Relaxed structures from a DFT study of these cases:
- the reaction Hf(OCH3)2* + F* + CH3OH(g) → Hf(OCH3)3* + HF(g) at a top Hf atom (originally bonded to already come out onto the surface, 6.3 Å from its site, and has 6 F) on fluorinated monoclinic HfO2(-111), with 18.3 F per nm²
- the reaction Hf(OCH3)3* + F* → Hf vacancy + HfF(OCH3)3(g) at a top Hf atom (originally bonded to already come out onto the surface, 6.3 Å from its site, and has 6 F) on fluorinated monoclinic HfO2(-111), with 18.3 F per nm²
- the reaction Hf* + 4 F* → Hf vacancy + HfF4(g) at a top Hf atom (originally bonded to already come out onto the surface, 6.3 Å from its site, and has 6 F) on fluorinated monoclinic HfO2(-111), with 18.3 F per nm²
- the reaction Hf* + 4 F* + 3 CH3OH(g) → Hf vacancy + HfF(OCH3)3(g) + 3 HF(g) at a top Hf atom (originally bonded to already come out onto the surface, 6.3 Å from its site, and has 6 F) on fluorinated monoclinic HfO2(-111), with 18.3 F per nm²
- the reaction Hf(OCH3)2* + F* + Si(CH3)3(OCH3)(g) → Hf(OCH3)3* + SiF(CH3)3(g) at a top Hf atom (originally bonded to already come out onto the surface, 6.3 Å from its site, and has 6 F) on fluorinated monoclinic HfO2(-111), with 18.3 F per nm²
- the reaction Hf* + 4 F* + 3 Si(CH3)3(OCH3)(g) → Hf vacancy + HfF(OCH3)3(g) + 3 SiF(CH3)3(g) at a top Hf atom (originally bonded to already come out onto the surface, 6.3 Å from its site, and has 6 F) on fluorinated monoclinic HfO2(-111), with 18.3 F per nm²
- a top Hf atom (originally bonded to already come out onto the surface, 6.3 Å from its site, and has 6 F) carrying 2 OCH3 (the surface has 2 F fewer) on fluorinated monoclinic HfO2(-111), with 18.3 F per nm²
- a top Hf atom (originally bonded to already come out onto the surface, 6.3 Å from its site, and has 6 F) carrying 3 OCH3 (the surface has 3 F fewer) on fluorinated monoclinic HfO2(-111), with 18.3 F per nm²

They can include metastable forms and reference structures, such as a clean host or a free molecule. Learned potentials proposed many of the starting structures, and made any amorphous part.

A slab (C3F45H9Hf36O51), relaxed in r2SCAN+rVV10 with the first 48 atoms held:
144
Lattice="11.8704 0 0 -4.9449 11.0328 0 0 0 30" pbc="T T F"
F 9.338 1.95 6.002
F 3.736 5.632 6
F -1.868 9.308 6
F 6.496 1.331 6.55
F 0.893 5.012 6.549
F 7.156 8.689 6.55
F 2.478 2.904 6.79
F 8.741 6.584 6.793
F 3.136 10.257 6.793
F -0.059 2.375 6.91
F 6.208 6.051 6.912
F 0.603 9.726 6.913
F 7.902 3.656 7.112
F 2.297 7.333 7.113
F -3.308 11.009 7.113
F 10.588 0.273 7.436
F 4.982 3.952 7.436
F -0.624 7.63 7.437
O 4.238 0.622 7.831
Hf 9.644 2.478 7.787
O -1.368 4.301 7.831
Hf 4.039 6.155 7.787
O 4.898 7.978 7.832
Hf -1.566 9.832 7.787
Hf 6.326 0.195 8.047
Hf 0.721 3.875 8.045
Hf 6.986 7.552 8.046
Hf 3.796 2.488 8.232
Hf -1.809 6.166 8.234
Hf 4.457 9.844 8.233
F 8.348 0.873 8.5
F 2.743 4.551 8.499
F -2.862 8.229 8.502
Hf 0.484 0.349 8.714
Hf 6.749 4.027 8.713
Hf 1.143 7.705 8.713
F 1.806 2.053 8.871
O 5.873 2.157 8.941
F 8.072 5.729 8.873
O 0.267 5.835 8.941
F 2.467 9.407 8.875
O 6.533 9.512 8.942
O -0.677 2.062 9.205
O 5.588 5.74 9.205
O -0.017 9.419 9.206
O 8.494 3.226 9.455
O 2.889 6.904 9.455
O -2.716 10.583 9.456
O 3.814 2.924 10.166
O -1.795 6.582 10.17
O 4.471 10.265 10.17
O 6.603 0.212 10.49
O 0.998 3.877 10.484
O 7.267 7.544 10.494
O 0.211 0.248 10.817
O 6.481 3.936 10.819
O 0.868 7.606 10.814
Hf 5.493 1.982 11.096
Hf -0.086 5.644 11.079
Hf 6.153 9.33 11.101
O 4.199 0.419 11.238
Hf -0.293 2.309 11.308
O -1.39 4.096 11.276
Hf 5.982 5.986 11.338
O 4.873 7.77 11.261
Hf 0.365 9.674 11.3
O 9.625 1.693 11.536
Hf 8.535 3.49 11.506
Hf 2.929 7.155 11.509
Hf -2.677 10.834 11.499
O 4.038 5.363 11.569
O -1.58 9.029 11.565
Hf 8.362 0.123 11.711
Hf 2.749 3.795 11.724
Hf -2.869 7.452 11.71
O 1.756 1.848 11.984
O 8.035 5.511 12.041
O 2.408 9.213 11.979
O 7.244 1.926 12.345
O 1.648 5.585 12.335
O -3.971 9.25 12.343
O 4.415 2.831 12.634
O -1.173 6.505 12.617
O 5.114 10.225 12.638
O -0.283 2.531 13.371
O 6.06 6.307 13.392
O 0.42 10.021 13.35
O 8.888 3.695 13.643
O 3.309 7.441 13.585
O -2.334 11.03 13.599
O 3.044 10.983 13.839
O 2.346 3.628 13.865
O -3.203 7.286 13.867
F 0.825 7.463 13.864
F 6.347 3.764 14.008
F 0.155 0.009 14.095
Hf 1.442 1.756 14.109
Hf 2.144 9.142 14.082
Hf 7.773 5.397 14.203
F -0.085 4.894 14.314
F 6.162 8.7 14.435
F 5.502 1.352 14.454
Hf -1.141 6.959 14.535
Hf 7.6 1.978 14.596
Hf 4.356 3.338 14.605
Hf -3.569 9.273 14.575
Hf 5.063 10.684 14.633
Hf 1.94 5.646 14.695
O 9.605 1.552 14.927
O 3.993 5.254 14.862
O -1.537 8.852 14.932
Hf 4.861 7.059 15.033
Hf -0.736 10.712 15.045
Hf -1.392 3.352 15.117
F 3.214 1.772 15.335
F 3.869 9.189 15.378
O -2.282 5.538 15.52
F 1.001 9.541 15.692
O 0.387 2.262 15.766
F 6.602 5.917 15.753
O 8.061 3.525 15.904
F 2.675 7.147 15.864
F -2.913 10.723 15.882
F 0.241 6.577 15.963
F 7.32 0.91 16.167
F 7.903 8.362 16.201
F 5.247 3.142 16.294
F 1.844 4.542 16.25
F 5.997 10.517 16.307
F 4.437 0.103 16.875
C -2.396 6.11 16.881
H -2.105 7.165 16.859
F 5.067 7.463 16.87
F -1.308 3.595 17.014
H 1.705 1.513 17.193
C 0.743 2.014 17.158
H 8.437 6.068 17.192
C 7.724 3.533 17.317
H 6.993 4.318 17.493
H -1.736 5.553 17.532
H -0.018 1.372 17.592
H 7.289 2.578 17.596
H 0.795 2.965 17.674
H 8.628 3.707 17.891

A slab (C3F45H9Hf36O51), relaxed in r2SCAN+rVV10 with the first 48 atoms held:
144
Lattice="11.8704 0 0 -4.9449 11.0328 0 0 0 30" pbc="T T F"
F 9.338 1.95 6.002
F 3.736 5.632 6
F -1.868 9.308 6
F 6.496 1.331 6.55
F 0.893 5.012 6.549
F 7.156 8.689 6.55
F 2.478 2.904 6.79
F 8.741 6.584 6.793
F 3.136 10.257 6.793
F -0.059 2.375 6.91
F 6.208 6.051 6.912
F 0.603 9.726 6.913
F 7.902 3.656 7.112
F 2.297 7.333 7.113
F -3.308 11.009 7.113
F 10.588 0.273 7.436
F 4.982 3.952 7.436
F -0.624 7.63 7.437
O 4.238 0.622 7.831
Hf 9.644 2.478 7.787
O -1.368 4.301 7.831
Hf 4.039 6.155 7.787
O 4.898 7.978 7.832
Hf -1.566 9.832 7.787
Hf 6.326 0.195 8.047
Hf 0.721 3.875 8.045
Hf 6.986 7.552 8.046
Hf 3.796 2.488 8.232
Hf -1.809 6.166 8.234
Hf 4.457 9.844 8.233
F 8.348 0.873 8.5
F 2.743 4.551 8.499
F -2.862 8.229 8.502
Hf 0.484 0.349 8.714
Hf 6.749 4.027 8.713
Hf 1.143 7.705 8.713
F 1.806 2.053 8.871
O 5.873 2.157 8.941
F 8.072 5.729 8.873
O 0.267 5.835 8.941
F 2.467 9.407 8.875
O 6.533 9.512 8.942
O -0.677 2.062 9.205
O 5.588 5.74 9.205
O -0.017 9.419 9.206
O 8.494 3.226 9.455
O 2.889 6.904 9.455
O -2.716 10.583 9.456
O 3.812 2.919 10.171
O -1.792 6.582 10.168
O 4.469 10.264 10.168
O 6.603 0.213 10.492
O 0.999 3.877 10.488
O 7.265 7.547 10.487
O 0.21 0.25 10.816
O 6.481 3.934 10.819
O 0.866 7.603 10.815
Hf 5.494 1.984 11.1
Hf -0.085 5.641 11.082
Hf 6.152 9.33 11.096
O 4.201 0.423 11.249
Hf -0.293 2.309 11.313
O -1.392 4.096 11.278
Hf 5.976 5.986 11.324
O 4.87 7.769 11.26
Hf 0.366 9.675 11.301
O 9.623 1.691 11.533
Hf 8.536 3.485 11.509
Hf 2.926 7.151 11.511
Hf -2.678 10.839 11.501
O 4.032 5.362 11.557
O -1.58 9.033 11.56
Hf 8.362 0.119 11.71
Hf 2.751 3.792 11.733
Hf -2.865 7.459 11.696
O 1.758 1.847 11.986
O 8.031 5.517 12.023
O 2.405 9.208 11.978
O 1.644 5.578 12.344
O -3.971 9.254 12.335
O 7.245 1.924 12.35
O 4.436 2.852 12.646
O -1.178 6.502 12.619
O 5.114 10.22 12.63
O -0.286 2.535 13.371
O 6.042 6.286 13.381
O 0.413 10.01 13.352
O 3.306 7.435 13.588
O -2.342 11.028 13.605
O 8.87 3.708 13.652
O -3.211 7.295 13.846
O 3.04 10.966 13.834
O 2.344 3.617 13.871
F 0.821 7.446 13.875
Hf 1.424 1.757 14.117
F 6.378 3.738 14.1
Hf 2.135 9.129 14.082
F -4.793 11.027 14.102
Hf 7.768 5.421 14.163
F -0.112 4.882 14.333
F 6.152 8.678 14.419
F 5.492 1.339 14.461
Hf -1.15 6.943 14.541
Hf 7.611 1.942 14.603
Hf 4.358 3.32 14.627
Hf -3.567 9.272 14.562
Hf 5.061 10.649 14.63
Hf 1.927 5.625 14.707
O 9.626 1.517 14.883
O 3.987 5.236 14.867
O -1.54 8.838 14.926
Hf 4.853 7.038 15.038
Hf -0.741 10.7 15.056
Hf -1.423 3.343 15.156
F 3.202 1.767 15.352
F 3.852 9.17 15.387
O -2.336 5.552 15.521
F 6.605 5.881 15.74
F 0.989 9.515 15.694
O 0.359 2.221 15.777
F 2.678 7.116 15.875
F -2.891 10.696 15.893
O 8.243 3.371 15.979
F 0.228 6.566 15.973
F 7.306 0.858 16.157
F 7.879 8.364 16.184
F 5.254 3.139 16.321
F 1.834 4.515 16.255
F 5.985 10.496 16.312
F 4.452 0.103 16.879
C -2.456 6.133 16.877
H -2.164 7.188 16.851
F 5.079 7.453 16.869
F -1.197 3.713 17.02
H 1.631 1.395 17.203
C 0.712 1.971 17.169
H 8.373 6.097 17.178
C 8.023 3.186 17.402
H -1.798 5.58 17.533
H -0.09 1.395 17.623
H 6.957 3.107 17.585
H 8.52 2.275 17.733
H 0.84 2.923 17.668
H 8.441 4.031 17.937

A slab (C3F45H9Hf36O51), relaxed in r2SCAN+rVV10 with the first 48 atoms held:
144
Lattice="11.8704 0 0 -4.9449 11.0328 0 0 0 30" pbc="T T F"
F 9.338 1.95 6.002
F 3.736 5.632 6
F -1.868 9.308 6
F 6.496 1.331 6.55
F 0.893 5.012 6.549
F 7.156 8.689 6.55
F 2.478 2.904 6.79
F 8.741 6.584 6.793
F 3.136 10.257 6.793
F -0.059 2.375 6.91
F 6.208 6.051 6.912
F 0.603 9.726 6.913
F 7.902 3.656 7.112
F 2.297 7.333 7.113
F -3.308 11.009 7.113
F 10.588 0.273 7.436
F 4.982 3.952 7.436
F -0.624 7.63 7.437
O 4.238 0.622 7.831
Hf 9.644 2.478 7.787
O -1.368 4.301 7.831
Hf 4.039 6.155 7.787
O 4.898 7.978 7.832
Hf -1.566 9.832 7.787
Hf 6.326 0.195 8.047
Hf 0.721 3.875 8.045
Hf 6.986 7.552 8.046
Hf 3.796 2.488 8.232
Hf -1.809 6.166 8.234
Hf 4.457 9.844 8.233
F 8.348 0.873 8.5
F 2.743 4.551 8.499
F -2.862 8.229 8.502
Hf 0.484 0.349 8.714
Hf 6.749 4.027 8.713
Hf 1.143 7.705 8.713
F 1.806 2.053 8.871
O 5.873 2.157 8.941
F 8.072 5.729 8.873
O 0.267 5.835 8.941
F 2.467 9.407 8.875
O 6.533 9.512 8.942
O -0.677 2.062 9.205
O 5.588 5.74 9.205
O -0.017 9.419 9.206
O 8.494 3.226 9.455
O 2.889 6.904 9.455
O -2.716 10.583 9.456
O 3.812 2.923 10.168
O -1.794 6.581 10.167
O 4.469 10.265 10.174
O 6.603 0.211 10.489
O 1.001 3.88 10.486
O 7.264 7.547 10.49
O 0.208 0.246 10.818
O 6.477 3.933 10.819
O 0.874 7.609 10.815
Hf 5.491 1.981 11.098
Hf -0.086 5.645 11.077
Hf 6.154 9.332 11.104
O 4.199 0.419 11.242
Hf -0.295 2.309 11.309
O -1.388 4.096 11.275
Hf 5.979 5.984 11.325
O 4.873 7.771 11.264
Hf 0.366 9.676 11.302
O 9.624 1.685 11.533
Hf 8.534 3.485 11.507
Hf 2.931 7.157 11.51
Hf -2.679 10.832 11.504
O 4.032 5.364 11.559
O -1.579 9.034 11.561
Hf 8.358 0.123 11.717
Hf 2.748 3.794 11.724
Hf -2.869 7.457 11.703
O 1.754 1.848 11.978
O 8.033 5.51 12.027
O 2.414 9.218 11.989
O 7.235 1.917 12.346
O 1.645 5.588 12.346
O -3.969 9.248 12.342
O 4.413 2.835 12.641
O -1.159 6.527 12.604
O 5.106 10.219 12.652
O -0.291 2.517 13.373
O 6.044 6.277 13.38
O 0.431 10.024 13.352
O 2.615 0.012 13.605
O 8.881 3.665 13.612
O 3.313 7.442 13.587
O -3.207 7.279 13.842
O 2.331 3.621 13.869
F 0.824 7.469 13.883
O 3.048 11 13.874
F 6.339 3.745 14.045
Hf 1.435 1.748 14.101
Hf 2.155 9.147 14.089
F -4.777 11.019 14.072
Hf 7.752 5.384 14.178
F -0.112 4.909 14.311
F 6.181 8.663 14.443
F 5.494 1.359 14.47
Hf -1.143 6.98 14.52
Hf 7.62 1.993 14.603
Hf 4.336 3.325 14.619
Hf -3.577 9.242 14.605
Hf 5.086 10.685 14.64
Hf 1.922 5.642 14.687
O 3.968 5.247 14.865
O -1.521 8.857 14.891
O 9.601 1.53 15.028
Hf 4.857 7.041 15.033
Hf -0.734 10.721 15.048
Hf -1.371 3.345 15.166
F 3.186 1.771 15.365
F -2.333 5.593 15.391
F 3.891 9.188 15.381
F 6.591 5.908 15.737
F 1.024 9.578 15.698
O 0.357 2.169 15.772
O 8.172 3.625 15.838
F 2.63 7.157 15.852
F -2.893 10.669 15.9
F 0.165 6.589 15.985
F 7.268 1.083 16.245
F 1.806 4.542 16.247
F 8.021 8.224 16.194
F 5.206 3.169 16.322
F 6.092 10.439 16.273
F 4.432 0.1 16.88
O -1.139 3.955 16.938
F 5.03 7.433 16.875
H 1.417 1.145 17.238
C 0.664 1.922 17.171
C 7.917 3.756 17.257
H 6.849 3.723 17.436
H 1.027 2.845 17.61
H 8.324 4.709 17.588
H -0.244 1.587 17.667
H 8.407 2.939 17.784
C -0.869 4.651 18.123
H 0.191 4.908 18.176
H -1.45 5.578 18.16
H -1.138 4.033 18.984

A slab (C3F45H9Hf36O51), relaxed in r2SCAN+rVV10 with the first 48 atoms held:
144
Lattice="11.8704 0 0 -4.9449 11.0328 0 0 0 30" pbc="T T F"
F 9.338 1.95 6.002
F 3.736 5.632 6
F -1.868 9.308 6
F 6.496 1.331 6.55
F 0.893 5.012 6.549
F 7.156 8.689 6.55
F 2.478 2.904 6.79
F 8.741 6.584 6.793
F 3.136 10.257 6.793
F -0.059 2.375 6.91
F 6.208 6.051 6.912
F 0.603 9.726 6.913
F 7.902 3.656 7.112
F 2.297 7.333 7.113
F -3.308 11.009 7.113
F 10.588 0.273 7.436
F 4.982 3.952 7.436
F -0.624 7.63 7.437
O 4.238 0.622 7.831
Hf 9.644 2.478 7.787
O -1.368 4.301 7.831
Hf 4.039 6.155 7.787
O 4.898 7.978 7.832
Hf -1.566 9.832 7.787
Hf 6.326 0.195 8.047
Hf 0.721 3.875 8.045
Hf 6.986 7.552 8.046
Hf 3.796 2.488 8.232
Hf -1.809 6.166 8.234
Hf 4.457 9.844 8.233
F 8.348 0.873 8.5
F 2.743 4.551 8.499
F -2.862 8.229 8.502
Hf 0.484 0.349 8.714
Hf 6.749 4.027 8.713
Hf 1.143 7.705 8.713
F 1.806 2.053 8.871
O 5.873 2.157 8.941
F 8.072 5.729 8.873
O 0.267 5.835 8.941
F 2.467 9.407 8.875
O 6.533 9.512 8.942
O -0.677 2.062 9.205
O 5.588 5.74 9.205
O -0.017 9.419 9.206
O 8.494 3.226 9.455
O 2.889 6.904 9.455
O -2.716 10.583 9.456
O 3.812 2.923 10.168
O -1.794 6.582 10.167
O 4.469 10.265 10.174
O 6.603 0.21 10.489
O 1.001 3.88 10.485
O 7.263 7.547 10.489
O 0.208 0.247 10.818
O 6.477 3.932 10.819
O 0.874 7.61 10.815
Hf 5.491 1.981 11.098
Hf -0.087 5.645 11.077
Hf 6.154 9.331 11.102
O 4.2 0.42 11.242
Hf -0.294 2.309 11.31
O -1.389 4.096 11.275
Hf 5.98 5.984 11.325
O 4.874 7.771 11.263
Hf 0.367 9.676 11.302
O 9.624 1.685 11.535
Hf 8.534 3.484 11.507
Hf 2.931 7.157 11.51
Hf -2.679 10.833 11.504
O 4.031 5.364 11.558
O -1.578 9.034 11.561
Hf 8.357 0.122 11.717
Hf 2.748 3.794 11.724
Hf -2.869 7.458 11.704
O 1.754 1.849 11.979
O 8.033 5.51 12.027
O 2.414 9.218 11.99
O 7.235 1.916 12.345
O 1.645 5.588 12.346
O -3.968 9.249 12.34
O 4.412 2.837 12.641
O -1.16 6.528 12.605
O 5.105 10.219 12.65
O -0.289 2.52 13.374
O 6.044 6.274 13.38
O 0.432 10.023 13.353
O 2.617 0.013 13.603
O 8.882 3.665 13.613
O 3.315 7.442 13.584
O -3.209 7.281 13.842
O 2.331 3.622 13.87
F 0.822 7.47 13.883
O 3.048 11 13.875
F 6.339 3.744 14.045
Hf 1.436 1.748 14.103
Hf 2.155 9.145 14.092
F -4.778 11.022 14.06
Hf 7.753 5.383 14.178
F -0.113 4.912 14.313
F 6.182 8.661 14.437
F 5.495 1.361 14.47
Hf -1.146 6.983 14.521
Hf 7.62 1.992 14.603
Hf 4.336 3.327 14.618
Hf -3.581 9.245 14.608
Hf 5.087 10.686 14.636
Hf 1.92 5.644 14.686
O 3.965 5.249 14.868
O -1.525 8.861 14.895
O 9.602 1.529 15.03
Hf 4.858 7.04 15.03
Hf -0.734 10.722 15.046
Hf -1.369 3.345 15.165
F 3.188 1.772 15.364
F -2.335 5.596 15.391
F 3.895 9.189 15.381
F 6.592 5.91 15.736
F 1.024 9.581 15.699
O 0.359 2.171 15.774
O 8.171 3.626 15.838
F 2.619 7.169 15.844
F -2.904 10.678 15.896
F 0.157 6.594 15.988
F 7.267 1.085 16.247
F 1.801 4.548 16.249
F 8.019 8.224 16.196
F 5.204 3.172 16.323
F 6.107 10.434 16.261
F 4.424 0.095 16.88
O -1.142 3.957 16.937
F 5.023 7.427 16.874
H 1.43 1.16 17.24
C 0.666 1.927 17.172
C 7.916 3.758 17.257
H 6.849 3.714 17.437
H 1.017 2.854 17.613
H 8.314 4.716 17.585
H -0.237 1.578 17.667
H 8.416 2.948 17.785
C -0.877 4.653 18.122
H 0.183 4.912 18.179
H -1.46 5.578 18.158
H -1.148 4.035 18.982

A slab (C3F45H9Hf36O51), relaxed in r2SCAN+rVV10 with the first 48 atoms held:
144
Lattice="11.8704 0 0 -4.9449 11.0328 0 0 0 30" pbc="T T F"
F 9.338 1.95 6.002
F 3.736 5.632 6
F -1.868 9.308 6
F 6.496 1.331 6.55
F 0.893 5.012 6.549
F 7.156 8.689 6.55
F 2.478 2.904 6.79
F 8.741 6.584 6.793
F 3.136 10.257 6.793
F -0.059 2.375 6.91
F 6.208 6.051 6.912
F 0.603 9.726 6.913
F 7.902 3.656 7.112
F 2.297 7.333 7.113
F -3.308 11.009 7.113
F 10.588 0.273 7.436
F 4.982 3.952 7.436
F -0.624 7.63 7.437
O 4.238 0.622 7.831
Hf 9.644 2.478 7.787
O -1.368 4.301 7.831
Hf 4.039 6.155 7.787
O 4.898 7.978 7.832
Hf -1.566 9.832 7.787
Hf 6.326 0.195 8.047
Hf 0.721 3.875 8.045
Hf 6.986 7.552 8.046
Hf 3.796 2.488 8.232
Hf -1.809 6.166 8.234
Hf 4.457 9.844 8.233
F 8.348 0.873 8.5
F 2.743 4.551 8.499
F -2.862 8.229 8.502
Hf 0.484 0.349 8.714
Hf 6.749 4.027 8.713
Hf 1.143 7.705 8.713
F 1.806 2.053 8.871
O 5.873 2.157 8.941
F 8.072 5.729 8.873
O 0.267 5.835 8.941
F 2.467 9.407 8.875
O 6.533 9.512 8.942
O -0.677 2.062 9.205
O 5.588 5.74 9.205
O -0.017 9.419 9.206
O 8.494 3.226 9.455
O 2.889 6.904 9.455
O -2.716 10.583 9.456
O 3.79 2.904 10.186
O -1.782 6.592 10.177
O 4.483 10.312 10.158
O 6.602 0.185 10.485
O 1.018 3.87 10.533
O 7.265 7.564 10.483
O 0.221 0.276 10.803
O 6.479 3.947 10.814
O 0.881 7.615 10.823
Hf 5.478 1.988 11.106
Hf -0.106 5.653 11.119
Hf 6.153 9.337 11.098
O 4.852 7.78 11.192
O 4.208 0.416 11.261
Hf -0.269 2.304 11.27
O -1.382 4.082 11.256
Hf 5.973 6.002 11.278
Hf 0.381 9.677 11.313
Hf 8.545 3.502 11.507
Hf 2.932 7.161 11.485
Hf -2.675 10.849 11.511
O 9.675 1.689 11.644
O 4.017 5.368 11.562
O -1.558 9.043 11.573
Hf 8.367 0.103 11.718
Hf -2.852 7.484 11.72
Hf 2.784 3.768 11.807
O 8.031 5.554 11.969
O 2.436 9.211 12.032
O 1.753 1.836 12.105
O 7.235 1.902 12.273
O -3.961 9.29 12.295
O 1.626 5.604 12.373
O 5.052 10.127 12.622
O 4.483 2.85 12.684
O -1.179 6.48 12.676
F -0.148 2.743 13.33
O 6.007 6.371 13.304
O 0.476 10.011 13.376
O 8.713 3.683 13.572
O 3.267 7.354 13.589
O -2.255 10.991 13.606
O -3.216 7.392 13.848
O 8.043 0.041 13.919
O 2.414 3.692 13.945
O 0.138 0.185 14.033
Hf 7.671 5.405 14.055
F 0.701 7.488 14.105
Hf 2.174 9.13 14.145
Hf 1.464 1.672 14.241
Hf 7.682 2.13 14.415
O 6.449 3.812 14.496
Hf 2.099 5.73 14.541
F 6.261 8.791 14.475
F 5.64 1.364 14.601
Hf -1.31 6.973 14.641
Hf -3.561 9.447 14.551
Hf 5.191 10.815 14.583
Hf 4.504 3.418 14.749
F 0.005 5.114 14.679
F 9.745 1.73 14.791
O 4.066 5.365 14.967
Hf 4.964 7.162 15.01
O -1.512 8.917 15.003
Hf -0.654 10.756 15.034
F 3.333 1.73 15.224
F 4.014 9.16 15.226
F 9.302 5.485 15.352
F 6.725 6.24 15.683
F 1.18 9.843 15.747
F 1.814 0.035 15.825
F 2.37 7.435 15.771
F 0.563 2.631 15.851
F -3.837 8.582 16.24
F 7.599 1.833 16.292
O 1.846 4.932 16.446
F 5.734 10.663 16.408
F 4.778 3.201 16.625
O -0.625 6.479 16.6
Hf -0.23 4.394 16.786
F 4.878 7.385 16.889
F -0.687 10.952 16.918
O 10.034 3.507 17.256
H 3.713 5.342 17.284
C 2.68 5.244 17.595
H -0.353 8.263 17.632
C -0.942 7.351 17.722
H -2.006 7.596 17.71
H 2.343 6.178 18.041
H 9.452 1.725 18.107
C 9.393 2.796 18.301
H 8.344 3.085 18.35
H 2.594 4.432 18.312
F 0.251 4.507 18.612
H -0.689 6.837 18.647
H 9.889 3.028 19.248

A slab (C3F45H9Hf36O51), relaxed in r2SCAN+rVV10 with the first 48 atoms held:
144
Lattice="11.8704 0 0 -4.9449 11.0328 0 0 0 30" pbc="T T F"
F 9.338 1.95 6.002
F 3.736 5.632 6
F -1.868 9.308 6
F 6.496 1.331 6.55
F 0.893 5.012 6.549
F 7.156 8.689 6.55
F 2.478 2.904 6.79
F 8.741 6.584 6.793
F 3.136 10.257 6.793
F -0.059 2.375 6.91
F 6.208 6.051 6.912
F 0.603 9.726 6.913
F 7.902 3.656 7.112
F 2.297 7.333 7.113
F -3.308 11.009 7.113
F 10.588 0.273 7.436
F 4.982 3.952 7.436
F -0.624 7.63 7.437
O 4.238 0.622 7.831
Hf 9.644 2.478 7.787
O -1.368 4.301 7.831
Hf 4.039 6.155 7.787
O 4.898 7.978 7.832
Hf -1.566 9.832 7.787
Hf 6.326 0.195 8.047
Hf 0.721 3.875 8.045
Hf 6.986 7.552 8.046
Hf 3.796 2.488 8.232
Hf -1.809 6.166 8.234
Hf 4.457 9.844 8.233
F 8.348 0.873 8.5
F 2.743 4.551 8.499
F -2.862 8.229 8.502
Hf 0.484 0.349 8.714
Hf 6.749 4.027 8.713
Hf 1.143 7.705 8.713
F 1.806 2.053 8.871
O 5.873 2.157 8.941
F 8.072 5.729 8.873
O 0.267 5.835 8.941
F 2.467 9.407 8.875
O 6.533 9.512 8.942
O -0.677 2.062 9.205
O 5.588 5.74 9.205
O -0.017 9.419 9.206
O 8.494 3.226 9.455
O 2.889 6.904 9.455
O -2.716 10.583 9.456
O 3.793 2.901 10.184
O -1.784 6.588 10.175
O 4.479 10.303 10.165
O 6.604 0.186 10.492
O 1.013 3.873 10.522
O 7.266 7.564 10.489
O 0.218 0.273 10.805
O 6.476 3.941 10.815
O 0.88 7.616 10.823
Hf 5.481 1.983 11.11
Hf -0.109 5.651 11.107
Hf 6.156 9.341 11.103
O 4.856 7.785 11.203
O 4.204 0.415 11.253
Hf -0.274 2.307 11.259
O -1.383 4.078 11.264
Hf 5.973 5.999 11.285
Hf 0.377 9.68 11.325
Hf 8.541 3.496 11.512
Hf 2.937 7.172 11.476
Hf -2.675 10.849 11.517
O 9.669 1.69 11.629
O 4.015 5.37 11.556
O -1.563 9.039 11.577
Hf 8.371 0.1 11.732
Hf -2.854 7.477 11.722
Hf 2.793 3.759 11.793
O 8.028 5.545 11.972
O 2.436 9.213 12.036
O 1.733 1.844 12.088
O 7.234 1.893 12.283
O -3.966 9.292 12.309
O 1.632 5.601 12.353
O 5.089 10.164 12.64
O 4.478 2.845 12.686
O -1.186 6.455 12.665
O 6.002 6.354 13.31
F -0.174 2.687 13.354
O 0.463 10.027 13.382
O 8.702 3.67 13.583
O 3.266 7.354 13.577
O -2.275 11.007 13.603
O -3.215 7.367 13.84
O 8.038 0.021 13.936
O 2.4 3.69 13.927
F 0.697 7.47 14.025
Hf 7.662 5.394 14.063
Hf 2.147 9.122 14.149
O 0.18 0.138 14.239
Hf 1.46 1.691 14.237
Hf 7.671 2.113 14.427
O 6.444 3.795 14.523
Hf 2.097 5.738 14.458
F 6.244 8.768 14.496
F 5.623 1.352 14.629
Hf -1.293 6.917 14.636
Hf -3.537 9.392 14.553
Hf 5.181 10.779 14.631
F 0.016 5.072 14.674
F 9.742 1.702 14.791
Hf 4.496 3.41 14.768
O 4.047 5.353 14.933
Hf 4.948 7.137 15.039
O -1.478 8.858 14.98
Hf -0.69 10.734 15.091
F 3.305 1.735 15.24
F 3.987 9.126 15.239
F 9.271 5.501 15.381
F 6.708 6.222 15.696
F 2.309 7.398 15.739
F 1.141 9.78 15.758
F -2.83 10.837 15.896
O 0.66 2.527 16.022
F 8.009 8.531 16.239
F 7.638 1.834 16.31
F 1.895 4.921 16.32
F 5.611 10.632 16.494
F 4.731 3.227 16.648
O -0.507 6.463 16.557
F 4.417 0.068 16.949
Hf -0.098 4.383 16.865
F 4.814 7.318 16.911
H 0.378 0.851 17.254
C 0.858 1.825 17.291
O 10.065 3.794 17.391
H 1.921 1.744 17.511
H -0.114 8.233 17.571
C -0.762 7.363 17.671
H -1.809 7.672 17.663
H 8.075 4.126 17.79
H 0.376 2.386 18.106
C 8.945 3.637 18.235
H 8.72 2.579 18.36
F 0.542 4.699 18.617
H -0.534 6.848 18.601
H 9.155 4.092 19.206
